Relaxed structures: La3NOS2

In La3NOS2, a fraction x of the S atoms was replaced by Se. Every composition used one cell of 14 atoms with 4 of these sites, and the atoms and the lattice relaxed.

La6N2O2SeS3 (Cm), relaxed in PBEsol:
{"group": "Cm", "cell": {"a": 15.845, "b": 4.053, "c": 9.975, "beta": 97.52}, "sites": [["La", "2a", 0.0458, 0, 0.2698], ["La", "2a", 0.1138, 0.5, 0.9521], ["La", "2a", 0.1985, 0, 0.6644], ["La", "2a", 0.2984, 0.5, 0.33], ["La", "2a", 0.3872, 0, 0.0511], ["La", "2a", 0.4564, 0.5, 0.7286], ["N", "2a", 0.1011, 0, 0.8099], ["N", "2a", 0.4, 0.5, 0.1914], ["O", "2a", 0.0343, 0.5, 0.1447], ["O", "2a", 0.4674, 0, 0.8561], ["S", "2a", 0.1297, 0.5, 0.4734], ["S", "2a", 0.2114, 0, 0.156], ["S", "2a", 0.3665, 0, 0.5251], ["Se", "2a", 0.2894, 0.5, 0.8473]]}

La3NOSeS (Cm), relaxed in PBEsol:
{"group": "Cm", "cell": {"a": 15.807, "b": 4.082, "c": 9.906, "beta": 95.41}, "sites": [["La", "2a", 0.0334, 0, 0.2785], ["La", "2a", 0.1129, 0.5, 0.9534], ["La", "2a", 0.2049, 0, 0.6713], ["La", "2a", 0.2936, 0.5, 0.3296], ["La", "2a", 0.3844, 0, 0.0463], ["La", "2a", 0.4611, 0.5, 0.7314], ["N", "2a", 0.1038, 0, 0.8142], ["N", "2a", 0.3933, 0.5, 0.1827], ["O", "2a", 0.0281, 0.5, 0.1504], ["O", "2a", 0.4689, 0, 0.8552], ["S", "2a", 0.1328, 0.5, 0.4829], ["S", "2a", 0.2907, 0.5, 0.8406], ["Se", "2a", 0.2049, 0, 0.1542], ["Se", "2a", 0.3872, 0, 0.5092]]}

La6N2O2Se3S (Cm), relaxed in PBEsol:
{"group": "Cm", "cell": {"a": 15.99, "b": 4.091, "c": 9.946, "beta": 95.45}, "sites": [["La", "2a", 0.0356, 0, 0.2771], ["La", "2a", 0.1117, 0.5, 0.9529], ["La", "2a", 0.2002, 0, 0.6654], ["La", "2a", 0.2953, 0.5, 0.329], ["La", "2a", 0.3871, 0, 0.0498], ["La", "2a", 0.4615, 0.5, 0.7315], ["N", "2a", 0.1025, 0, 0.8123], ["N", "2a", 0.3958, 0.5, 0.186], ["O", "2a", 0.0293, 0.5, 0.1502], ["O", "2a", 0.4697, 0, 0.8567], ["S", "2a", 0.1314, 0.5, 0.4785], ["Se", "2a", 0.2062, 0, 0.1539], ["Se", "2a", 0.2903, 0.5, 0.8437], ["Se", "2a", 0.3835, 0, 0.513]]}

La3NOSe2 (C2/m), relaxed in PBEsol:
{"group": "C2/m", "cell": {"a": 15.967, "b": 4.111, "c": 9.823, "beta": 92.18}, "sites": [["La", "4i", 0.0236, 0, 0.2791], ["La", "4i", 0.1135, 0.5, 0.9562], ["La", "4i", 0.211, 0, 0.6722], ["N", "4i", 0.1103, 0, 0.8213], ["O", "4i", 0.0238, 0.5, 0.1518], ["Se", "4i", 0.1144, 0.5, 0.5021], ["Se", "4i", 0.2018, 0, 0.1596]]}
